Relaxed surfaces of RhTi23O48 (Cm)

Miller indices refer to the conventional cell with roughly a = 12.2 Å, b = 11.3 Å, c = 13.1 Å, beta = 107.0°. A slab's termination, or an adsorbate's site, needn't be the most stable one. Unless it was free, the lattice is the bulk crystal's, which may come from another functional.

A (001) slab (48 O, 1 Rh and 23 Ti atoms, net moment 1 μB), relaxed in r2SCAN+U with the first 21 atoms held:
72
Lattice="8.3113 0 0 -0.693 8.2824 0 0 0 25.6529" pbc="T T F"
O -0.296 5.358 6.106
O 2.256 8.134 6.108
O 5.486 2.602 6.169
O 2.537 2.769 6.285
O 5.071 5.526 6.284
O -0.684 8.275 6.338
O 0.08 2.476 6.419
O 2.602 5.253 6.361
O 5.158 8 6.421
Ti 1.007 4.181 6.638
Ti 3.536 6.931 6.638
Ti 1.632 1.06 6.661
Ti 6.793 1.397 6.73
Ti 4.174 3.806 6.651
Ti 6.7 6.568 6.661
O 1.764 0.98 8.428
O 4.244 3.742 8.425
O 6.793 6.44 8.428
O 6.724 1.463 8.52
O 0.903 4.303 8.455
O 3.41 7.024 8.455
Ti 1.636 1.085 10.247
Ti 4.16 3.819 10.244
Ti 1.053 4.163 10.214
Ti 6.675 6.562 10.247
Ti 3.559 6.887 10.215
O 2.517 2.791 10.308
O 5.048 5.542 10.309
O -0.658 8.251 10.281
Rh 6.875 1.322 10.385
O 0.092 2.517 10.648
O 2.567 5.284 10.64
O 5.119 7.982 10.648
O 5.431 2.65 10.791
O -0.313 5.368 10.783
O 2.244 8.148 10.782
O 1.519 1.183 12.404
O 4.025 3.943 12.414
O 6.567 6.671 12.404
O 6.949 1.254 12.459
O 1.146 4.048 12.565
O 3.68 6.804 12.564
O 4.459 1.01 12.859
Ti 0.173 2.432 12.929
Ti 5.338 2.736 12.884
O 6.984 3.756 12.86
Ti 2.676 5.184 12.939
Ti -0.42 5.475 12.912
O 1.201 6.542 12.862
Ti 5.21 7.908 12.929
Ti 2.128 8.245 12.912
O 2.726 0.048 14.741
O 0.276 2.255 14.695
O 5.271 2.796 14.732
O 2.834 5.04 14.706
O 7.798 5.561 14.742
O 5.396 7.82 14.695
Ti 0.197 2.361 16.51
Ti 5.355 2.718 16.5
Ti 2.74 5.124 16.514
Ti -0.418 5.478 16.513
Ti 5.281 7.888 16.51
Ti 2.123 8.241 16.513
O 6.901 1.296 16.799
O 1.129 4.052 16.787
O 3.673 6.818 16.786
O 4.437 1.012 16.862
O 6.979 3.774 16.862
O 1.207 6.533 16.868
O 1.495 1.171 17.038
O 4.036 3.931 17.035
O 6.575 6.694 17.038

A (001) slab with H added as an adsorbate (1 H, 48 O, 1 Rh and 23 Ti atoms), relaxed in r2SCAN+U with the first 21 atoms held:
73
Lattice="8.3113 0 0 -0.693 8.2824 0 0 0 25.6529" pbc="T T F"
O -0.296 5.358 6.106
O 2.256 8.134 6.108
O 5.486 2.602 6.169
O 2.537 2.769 6.285
O 5.071 5.526 6.284
O -0.684 8.275 6.338
O 0.08 2.476 6.419
O 2.602 5.253 6.361
O 5.158 8 6.421
Ti 1.007 4.181 6.638
Ti 3.536 6.931 6.638
Ti 1.632 1.06 6.661
Ti 6.793 1.397 6.73
Ti 4.174 3.806 6.651
Ti 6.7 6.568 6.661
O 1.764 0.98 8.428
O 4.244 3.742 8.425
O 6.793 6.44 8.428
O 6.724 1.463 8.52
O 0.903 4.303 8.455
O 3.41 7.024 8.455
Ti 1.6 1.104 10.224
Ti 4.155 3.826 10.222
Ti 1.046 4.161 10.202
Ti 6.652 6.596 10.221
Ti 3.549 6.896 10.205
O 2.523 2.802 10.314
O 5.039 5.538 10.316
O -0.658 8.248 10.337
Rh 6.87 1.329 10.45
O 0.119 2.56 10.682
O 2.566 5.285 10.69
O 5.079 7.953 10.692
O 5.417 2.663 10.849
O -0.33 5.389 10.812
O 2.224 8.167 10.809
O 1.506 1.2 12.438
O 4.014 3.958 12.468
O 6.547 6.682 12.46
O 6.938 1.264 12.556
O 1.139 4.067 12.615
O 3.654 6.822 12.593
Ti 5.331 2.751 12.845
Ti -0.429 5.487 12.849
O 4.433 1.03 12.899
Ti 0.155 2.441 12.895
O 6.974 3.78 12.875
Ti 2.666 5.199 12.912
O 1.176 6.56 12.876
Ti 5.189 7.933 12.867
Ti 2.107 8.258 12.871
O 0.267 2.249 14.708
O 2.849 5.092 14.727
O 5.346 7.823 14.712
O 2.684 0.033 14.758
O 5.295 2.835 14.761
O 7.811 5.56 14.767
Ti 0.194 2.336 16.484
Ti 5.365 2.755 16.487
Ti 2.757 5.15 16.495
Ti -0.317 5.391 16.471
Ti 5.16 7.998 16.45
Ti 2.074 8.242 16.495
O 1.145 4.052 16.74
O 4.423 1.036 16.793
O 6.91 1.25 16.811
O 7.001 3.751 16.905
O 1.156 6.545 16.884
O 3.633 6.849 16.851
O 1.491 1.182 17.075
O 4.098 4.016 17.065
O 6.388 6.505 17.16
H 5.765 5.824 17.468

A (001) slab with H added as an adsorbate (1 H, 48 O, 1 Rh and 23 Ti atoms), relaxed in r2SCAN+U with the first 21 atoms held:
73
Lattice="8.3113 0 0 -0.693 8.2824 0 0 0 25.6529" pbc="T T F"
O 1.51 1.156 6.112
O 4.054 3.918 6.106
O 6.591 6.681 6.114
O 4.453 0.999 6.297
O 6.916 1.283 6.35
O 6.995 3.761 6.296
O 1.224 6.519 6.286
O 1.146 4.037 6.36
O 3.69 6.805 6.359
Ti 0.213 2.348 6.635
Ti 2.756 5.109 6.618
Ti -0.404 5.466 6.649
Ti 5.296 7.875 6.635
Ti 2.138 8.229 6.649
Ti 5.37 2.706 6.662
O 2.737 0.038 8.417
O 5.281 2.788 8.426
O 2.857 5.017 8.429
O 7.809 5.551 8.417
O 0.294 2.236 8.452
O 5.413 7.803 8.452
Ti 0.195 2.416 10.217
Ti 2.693 5.167 10.194
Ti -0.404 5.459 10.248
Ti 5.226 7.885 10.219
Ti 2.148 8.227 10.248
O 4.481 0.99 10.296
Ti 5.354 2.724 10.272
O 7.004 3.738 10.301
O 1.214 6.528 10.289
O 6.993 1.227 10.642
O 1.166 4.041 10.592
O 3.686 6.782 10.579
O 4.042 3.932 10.739
O 1.547 1.177 10.755
O 6.57 6.635 10.751
O 5.435 2.62 12.339
O -0.3 5.357 12.382
O 2.253 8.128 12.382
O 0.141 2.524 12.526
O 2.603 5.255 12.515
O 5.101 7.918 12.481
Rh 6.883 1.285 12.668
O -0.643 8.219 12.822
Ti 1.625 1.072 12.892
O 2.555 2.761 12.868
Ti 4.183 3.789 12.903
Ti 1.067 4.134 12.915
O 5.073 5.498 12.887
Ti 6.685 6.552 12.905
Ti 3.575 6.866 12.923
H 5.642 0.717 14.654
O 1.734 0.944 14.736
O 6.458 1.25 14.678
O 0.928 4.312 14.693
O 3.509 7.109 14.711
O 4.276 3.669 14.762
O 6.794 6.482 14.757
Ti 1.627 1.035 16.492
Ti 4.169 3.792 16.512
Ti 1.018 4.173 16.478
Ti 6.71 6.545 16.519
Ti 3.55 6.919 16.512
Ti 6.788 1.38 16.554
O 0.031 2.466 16.655
O 2.627 5.231 16.76
O 5.158 7.978 16.846
O 2.508 2.752 16.878
O 5.09 5.49 16.862
O 7.617 8.278 16.896
O 2.253 8.111 17.035
O 5.48 2.558 17.064
O -0.279 5.345 17.055

A (001) slab with H added as an adsorbate (1 H, 48 O, 1 Rh and 23 Ti atoms), relaxed in r2SCAN+U with the first 21 atoms held:
73
Lattice="8.3113 0 0 -0.693 8.2824 0 0 0 25.6529" pbc="T T F"
O 1.51 1.156 6.112
O 4.054 3.918 6.106
O 6.591 6.681 6.114
O 4.453 0.999 6.297
O 6.916 1.283 6.35
O 6.995 3.761 6.296
O 1.224 6.519 6.286
O 1.146 4.037 6.36
O 3.69 6.805 6.359
Ti 0.213 2.348 6.635
Ti 2.756 5.109 6.618
Ti -0.404 5.466 6.649
Ti 5.296 7.875 6.635
Ti 2.138 8.229 6.649
Ti 5.37 2.706 6.662
O 2.737 0.038 8.417
O 5.281 2.788 8.426
O 2.857 5.017 8.429
O 7.809 5.551 8.417
O 0.294 2.236 8.452
O 5.413 7.803 8.452
Ti 0.182 2.412 10.219
Ti 2.694 5.167 10.195
Ti -0.401 5.456 10.246
Ti 5.231 7.895 10.22
Ti 2.148 8.223 10.245
O 4.473 0.989 10.299
Ti 5.358 2.713 10.272
O 7.004 3.737 10.295
O 1.217 6.523 10.282
O 1.169 4.032 10.585
O 3.688 6.787 10.587
O 6.966 1.234 10.652
O 4.041 3.924 10.736
O 6.577 6.646 10.749
O 1.535 1.163 10.756
O 5.442 2.636 12.349
O -0.29 5.349 12.361
O 2.247 8.128 12.379
O 0.142 2.525 12.506
O 2.594 5.254 12.496
O 5.104 7.92 12.524
Rh 6.881 1.302 12.719
O -0.651 8.225 12.835
Ti 1.616 1.069 12.869
O 2.555 2.753 12.877
Ti 4.177 3.798 12.874
Ti 1.069 4.133 12.905
O 5.064 5.513 12.855
Ti 6.683 6.552 12.885
Ti 3.576 6.874 12.922
O 1.7 0.921 14.734
O 6.714 1.414 14.687
O 4.271 3.786 14.738
O 0.955 4.265 14.709
O 6.901 6.347 14.703
O 3.384 7.012 14.727
Ti 6.793 1.477 16.381
Ti 1.565 1.02 16.466
Ti 4.194 3.859 16.477
Ti 1.083 4.078 16.476
Ti 6.85 6.422 16.465
Ti 3.413 6.893 16.505
O 0.126 2.43 16.784
O 2.594 2.701 16.788
O 5.091 5.752 16.807
O 7.414 8.212 16.776
O 2.641 5.198 16.866
O 5.545 2.785 17.019
O 5.38 0.111 17.064
O -0.216 5.261 17.075
O 2.054 8.025 17.086
H 4.756 0.758 17.422

A (001) slab with H added as an adsorbate (1 H, 48 O, 1 Rh and 23 Ti atoms), relaxed in r2SCAN+U with the first 21 atoms held:
73
Lattice="8.3113 0 0 -0.693 8.2824 0 0 0 25.6529" pbc="T T F"
O 1.51 1.156 6.112
O 4.054 3.918 6.106
O 6.591 6.681 6.114
O 4.453 0.999 6.297
O 6.916 1.283 6.35
O 6.995 3.761 6.296
O 1.224 6.519 6.286
O 1.146 4.037 6.36
O 3.69 6.805 6.359
Ti 0.213 2.348 6.635
Ti 2.756 5.109 6.618
Ti -0.404 5.466 6.649
Ti 5.296 7.875 6.635
Ti 2.138 8.229 6.649
Ti 5.37 2.706 6.662
O 2.737 0.038 8.417
O 5.281 2.788 8.426
O 2.857 5.017 8.429
O 7.809 5.551 8.417
O 0.294 2.236 8.452
O 5.413 7.803 8.452
Ti 0.186 2.411 10.221
Ti 2.697 5.163 10.197
Ti -0.401 5.458 10.244
Ti 5.226 7.9 10.216
Ti 2.146 8.223 10.245
O 4.475 0.989 10.295
Ti 5.36 2.714 10.271
O 7.006 3.739 10.294
O 1.218 6.526 10.283
O 6.97 1.23 10.646
O 1.163 4.041 10.578
O 3.693 6.784 10.59
O 4.04 3.916 10.738
O 1.552 1.176 10.761
O 6.577 6.656 10.753
O 5.455 2.631 12.345
O -0.306 5.367 12.358
O 2.26 8.13 12.382
O 0.159 2.527 12.5
O 2.599 5.251 12.479
O 5.111 7.924 12.531
Rh 6.911 1.306 12.712
O -0.615 8.232 12.845
Ti 1.645 1.081 12.887
O 2.555 2.771 12.89
Ti 4.192 3.786 12.888
Ti 1.06 4.156 12.902
O 5.076 5.495 12.858
Ti 6.673 6.576 12.866
Ti 3.58 6.861 12.907
O 6.85 1.471 14.674
O 0.863 4.372 14.669
O 6.776 6.464 14.726
O 3.39 6.909 14.709
O 1.831 0.93 14.757
O 4.3 3.678 14.757
Ti 6.909 1.396 16.365
Ti 1.675 0.914 16.492
Ti 4.341 3.78 16.502
Ti 0.909 4.291 16.466
Ti 6.654 6.619 16.46
Ti 3.575 6.835 16.48
O 5.138 7.991 16.696
O 0.416 2.493 16.756
O 2.635 4.963 16.802
O -0.664 8.274 16.82
O 5.079 5.515 16.887
O 5.722 2.682 17.023
O -0.352 5.416 17.066
O 2.227 7.899 17.091
O 3.085 2.276 17.166
H 3.744 1.669 17.534

A (001) slab with H added as an adsorbate (1 H, 48 O, 1 Rh and 23 Ti atoms), relaxed in r2SCAN+U with the first 21 atoms held:
73
Lattice="8.3113 0 0 -0.693 8.2824 0 0 0 25.6529" pbc="T T F"
O 1.51 1.156 6.112
O 4.054 3.918 6.106
O 6.591 6.681 6.114
O 4.453 0.999 6.297
O 6.916 1.283 6.35
O 6.995 3.761 6.296
O 1.224 6.519 6.286
O 1.146 4.037 6.36
O 3.69 6.805 6.359
Ti 0.213 2.348 6.635
Ti 2.756 5.109 6.618
Ti -0.404 5.466 6.649
Ti 5.296 7.875 6.635
Ti 2.138 8.229 6.649
Ti 5.37 2.706 6.662
O 2.737 0.038 8.417
O 5.281 2.788 8.426
O 2.857 5.017 8.429
O 7.809 5.551 8.417
O 0.294 2.236 8.452
O 5.413 7.803 8.452
Ti 0.188 2.412 10.22
Ti 2.692 5.167 10.195
Ti -0.399 5.455 10.245
Ti 5.23 7.892 10.22
Ti 2.148 8.224 10.245
O 4.477 0.99 10.295
Ti 5.364 2.711 10.269
O 7.005 3.738 10.295
O 1.217 6.526 10.283
O 6.972 1.231 10.642
O 1.165 4.039 10.58
O 3.689 6.784 10.582
O 4.044 3.924 10.737
O 1.543 1.17 10.752
O 6.579 6.645 10.751
O 5.45 2.632 12.351
O -0.298 5.356 12.373
O 2.254 8.133 12.376
O 0.152 2.525 12.504
O 2.591 5.261 12.497
O 5.113 7.918 12.5
Rh 6.9 1.294 12.706
O 2.558 2.771 12.848
O -0.627 8.22 12.843
Ti 1.635 1.083 12.877
Ti 4.183 3.796 12.856
Ti 1.064 4.142 12.916
O 5.069 5.502 12.85
Ti 6.678 6.56 12.882
Ti 3.579 6.875 12.913
O 1.794 0.994 14.734
O 6.768 1.402 14.668
O 4.243 3.736 14.745
O 0.908 4.268 14.706
O 6.788 6.405 14.732
O 3.446 7.024 14.707
Ti 6.903 1.283 16.35
Ti 1.659 1.059 16.476
Ti 4.075 3.893 16.462
Ti 0.983 4.147 16.493
Ti 6.711 6.517 16.48
Ti 3.565 6.942 16.49
O -0.638 8.233 16.739
O 0.081 2.459 16.763
O 2.618 5.243 16.753
O 5.194 7.926 16.802
O 2.531 2.77 16.901
O 5.1 5.451 16.869
O 5.309 2.391 17.103
O -0.289 5.33 17.072
O 2.335 8.188 17.061
H 4.71 1.717 17.462

A (001) slab with H added as an adsorbate (1 H, 48 O, 1 Rh and 23 Ti atoms), relaxed in r2SCAN+U with the first 21 atoms held:
73
Lattice="8.3113 0 0 -0.693 8.2824 0 0 0 25.6529" pbc="T T F"
O 1.51 1.156 6.112
O 4.054 3.918 6.106
O 6.591 6.681 6.114
O 4.453 0.999 6.297
O 6.916 1.283 6.35
O 6.995 3.761 6.296
O 1.224 6.519 6.286
O 1.146 4.037 6.36
O 3.69 6.805 6.359
Ti 0.213 2.348 6.635
Ti 2.756 5.109 6.618
Ti -0.404 5.466 6.649
Ti 5.296 7.875 6.635
Ti 2.138 8.229 6.649
Ti 5.37 2.706 6.662
O 2.737 0.038 8.417
O 5.281 2.788 8.426
O 2.857 5.017 8.429
O 7.809 5.551 8.417
O 0.294 2.236 8.452
O 5.413 7.803 8.452
Ti 0.185 2.41 10.22
Ti 2.699 5.166 10.196
Ti -0.397 5.455 10.243
Ti 5.226 7.899 10.218
Ti 2.147 8.224 10.245
O 4.476 0.989 10.294
Ti 5.36 2.715 10.272
O 7.007 3.74 10.295
O 1.215 6.525 10.285
O 6.972 1.23 10.641
O 1.164 4.04 10.59
O 3.69 6.785 10.58
O 4.041 3.922 10.731
O 1.545 1.173 10.752
O 6.581 6.648 10.755
O 5.453 2.636 12.342
O -0.296 5.358 12.389
O 2.253 8.129 12.373
O 0.155 2.527 12.501
O 2.597 5.253 12.487
O 5.108 7.928 12.516
Rh 6.901 1.305 12.708
O 5.073 5.511 12.838
O -0.632 8.222 12.831
Ti 1.633 1.075 12.882
O 2.56 2.765 12.871
Ti 4.191 3.797 12.883
Ti 1.074 4.138 12.899
Ti 6.672 6.57 12.861
Ti 3.576 6.872 12.917
O 1.762 0.934 14.732
O 6.796 1.454 14.668
O 4.297 3.758 14.735
O 0.95 4.268 14.714
O 6.77 6.444 14.737
O 3.389 6.969 14.708
Ti 6.831 1.4 16.363
Ti 1.641 1.007 16.479
Ti 4.233 3.801 16.487
Ti 1.141 4.057 16.464
Ti 6.599 6.651 16.452
Ti 3.515 6.912 16.497
O 5.157 7.975 16.698
O 0.158 2.423 16.81
O 2.591 2.747 16.789
O 2.554 5.252 16.834
O -0.65 8.197 16.803
O 5.048 5.523 16.907
O 5.578 2.681 16.996
O 2.273 8.125 17.08
O 7.833 5.125 17.152
H 7.205 4.441 17.438

A (001) slab (48 O, 1 Rh and 23 Ti atoms, net moment 1 μB), relaxed in r2SCAN+U with the first 21 atoms held:
72
Lattice="8.3113 0 0 -0.693 8.2824 0 0 0 25.6529" pbc="T T F"
O 1.51 1.156 6.112
O 4.054 3.918 6.106
O 6.591 6.681 6.114
O 4.453 0.999 6.297
O 6.916 1.283 6.35
O 6.995 3.761 6.296
O 1.224 6.519 6.286
O 1.146 4.037 6.36
O 3.69 6.805 6.359
Ti 0.213 2.348 6.635
Ti 2.756 5.109 6.618
Ti -0.404 5.466 6.649
Ti 5.296 7.875 6.635
Ti 2.138 8.229 6.649
Ti 5.37 2.706 6.662
O 2.737 0.038 8.417
O 5.281 2.788 8.426
O 2.857 5.017 8.429
O 7.809 5.551 8.417
O 0.294 2.236 8.452
O 5.413 7.803 8.452
Ti 0.197 2.422 10.219
Ti 2.701 5.16 10.198
Ti -0.398 5.46 10.245
Ti 5.221 7.883 10.219
Ti 2.144 8.224 10.245
O 4.477 0.99 10.294
Ti 5.359 2.716 10.266
O 7.006 3.738 10.294
O 1.22 6.523 10.285
O 1.168 4.036 10.573
O 3.693 6.783 10.574
O 1.535 1.166 10.748
O 6.97 1.234 10.689
O 4.051 3.919 10.732
O 6.583 6.656 10.747
O 5.47 2.614 12.35
O -0.293 5.364 12.371
O 2.248 8.128 12.371
O 0.148 2.53 12.522
O 2.604 5.25 12.494
O 5.109 7.923 12.522
Rh 6.906 1.292 12.737
O 2.564 2.767 12.842
O 5.075 5.496 12.841
O -0.692 8.281 12.791
Ti 1.67 1.117 12.898
Ti 4.191 3.791 12.906
Ti 1.064 4.162 12.94
Ti 6.645 6.525 12.898
Ti 3.558 6.875 12.939
O 6.729 1.457 14.616
O 1.72 0.949 14.708
O 4.263 3.724 14.721
O 0.942 4.3 14.7
O 6.816 6.487 14.708
O 3.411 6.984 14.701
Ti 6.804 1.387 16.383
Ti 1.633 1.053 16.491
Ti 4.189 3.792 16.5
Ti 1.019 4.169 16.514
Ti 6.705 6.567 16.491
Ti 3.548 6.918 16.514
O 0.111 2.47 16.748
O 5.166 7.968 16.747
O 2.566 2.742 16.842
O 2.63 5.225 16.82
O 5.099 5.499 16.843
O -0.683 8.273 16.81
O 5.506 2.581 16.962
O -0.285 5.359 17.029
O 2.254 8.119 17.029
